Relaxed structures from a DFT study of Mg on Zn's site next to Si on Zn's site in ZnO (P63mc)

They can include metastable forms, forms that only their symmetry keeps from distorting, and reference structures, such as a clean host or a free molecule. Many lattices were held, and may come from another functional. Learned potentials proposed many of the starting structures, and made any amorphous part.

A supercell with the defect (1 Mg, 70 O, 1 Si and 68 Zn atoms, charge +2), relaxed in r2SCAN:
140
Lattice="0 11.2078 -5.2115 8.0885 -8.4059 -5.2115 -8.0885 -8.4059 -5.2115" pbc="T T T"
O 0.001 -9.332 -13.669
O 0.023 -3.744 -13.696
Zn 0.016 -7.461 -13.035
Zn -1.609 -4.664 -13.033
Zn 1.617 -4.679 -12.998
Zn -3.239 -1.861 -13.035
Zn 0.004 -1.87 -13.018
Zn 3.232 -1.872 -13.022
O 0.016 -13.082 -11.071
O -1.606 -10.281 -11.066
O 1.618 -10.274 -11.067
O 0.004 -7.466 -11.061
O 3.231 -7.466 -11.06
O -1.61 -4.662 -11.058
O -3.238 -1.86 -11.056
O 3.235 -1.872 -11.051
O -1.619 0.932 -11.055
O 4.855 0.933 -11.055
O -4.869 0.964 -11.06
O -3.243 -7.466 -11.021
O 1.617 -4.667 -11.042
O 0 -1.873 -11.05
O 1.618 0.933 -11.04
Mg -6.47 1.872 -10.454
Zn -0.046 -14.906 -10.422
Zn -1.615 -12.136 -10.423
Zn 1.616 -12.117 -10.404
Zn 0.006 -9.335 -10.43
Zn -1.604 -6.527 -10.434
Zn 1.617 -6.536 -10.415
Zn -3.223 -3.726 -10.439
Zn 0.002 -3.732 -10.404
Zn 3.232 -3.732 -10.406
Zn -4.848 -0.921 -10.431
Zn -1.613 -0.936 -10.417
Zn 1.618 -0.938 -10.418
Zn 4.847 -0.936 -10.417
Zn -3.221 1.853 -10.411
Zn -0.001 1.867 -10.42
Zn 3.237 1.867 -10.42
Zn 6.459 1.853 -10.41
O -1.614 -12.148 -8.451
O -3.235 -9.336 -8.46
O 0 -9.332 -8.452
O 3.236 -9.331 -8.452
O -3.258 -3.774 -8.453
O 6.494 -3.774 -8.454
O -6.471 -3.74 -8.466
O -4.854 -0.926 -8.457
O -6.471 1.896 -8.511
O -4.876 4.662 -8.484
O 1.618 -12.139 -8.442
O -1.658 -6.537 -8.448
O 1.618 -6.537 -8.44
O 4.895 -6.537 -8.448
O -0.006 -3.737 -8.428
O 3.241 -3.738 -8.428
O -1.623 -0.941 -8.433
O 1.617 -0.942 -8.431
O 4.86 -0.941 -8.434
O -3.239 1.872 -8.44
O -0.011 1.869 -8.432
O 3.244 1.869 -8.431
O 6.474 1.872 -8.44
O -1.619 4.679 -8.441
O 1.617 4.671 -8.435
O 4.856 4.677 -8.442
O -5.109 -6.683 -8.348
Zn 1.615 0.935 -7.854
Zn -4.796 -10.281 -7.799
Zn -1.597 -10.284 -7.821
Zn 1.619 -10.264 -7.808
Zn 4.834 -10.281 -7.819
Zn -3.205 -7.507 -7.804
Zn -0.006 -7.465 -7.823
Zn 3.242 -7.465 -7.82
Zn -1.616 -4.669 -7.809
Zn 1.616 -4.672 -7.808
Zn 4.854 -4.669 -7.81
Zn -4.873 -4.628 -7.814
Zn -6.469 -1.85 -7.831
Zn -3.246 -1.879 -7.832
Zn -0.003 -1.869 -7.805
Zn 3.239 -1.869 -7.808
Zn 6.484 -1.882 -7.834
Zn -4.87 0.945 -7.824
Zn -1.63 0.93 -7.811
Zn 4.863 0.931 -7.811
Zn -3.241 3.744 -7.822
Zn -0.004 3.739 -7.816
Zn 3.24 3.741 -7.818
Zn -1.614 6.55 -7.822
Zn 1.62 6.537 -7.822
O -6.47 -7.487 -6.145
O -4.871 -4.675 -5.86
O -3.248 -1.874 -5.854
O -3.252 -7.477 -5.85
O -0.008 -7.473 -5.842
O 3.243 -7.473 -5.841
O 6.488 -7.477 -5.849
O -1.627 -4.673 -5.834
O 1.618 -4.676 -5.829
O 4.862 -4.673 -5.834
O 0.008 -1.86 -5.805
O 3.227 -1.86 -5.806
O -1.61 0.94 -5.81
O 1.618 0.934 -5.844
O -3.244 3.743 -5.847
O 0 3.726 -5.814
O 3.235 3.726 -5.814
O -1.615 6.546 -5.843
O 1.618 6.554 -5.847
O 0.017 9.37 -5.85
Zn 1.618 -0.926 -5.267
Zn 0.006 1.866 -5.277
Zn 3.229 1.866 -5.278
Zn -4.804 -6.499 -5.21
Zn -1.611 -6.54 -5.206
Zn 1.617 -6.549 -5.212
Zn 4.847 -6.539 -5.207
Zn -3.239 -3.731 -5.211
Zn -0.002 -3.749 -5.22
Zn 3.238 -3.749 -5.219
Zn -4.86 -0.927 -5.218
Zn -1.641 -0.943 -5.232
Zn 4.876 -0.945 -5.23
Zn -3.249 1.878 -5.222
Zn -1.631 4.68 -5.228
Zn 1.618 4.693 -5.236
Zn -0.004 7.484 -5.222
O -3.24 -3.74 -3.24
O 0.017 -3.698 -3.236
O 3.22 -3.698 -3.235
O -1.617 -0.931 -3.249
O 1.618 -0.637 -3.133
O 0.256 1.722 -3.137
Zn -0.054 -1.875 -2.589
Zn -1.648 0.897 -2.591
Si 1.618 0.937 -2.601
Zn 0.02 3.778 -2.602
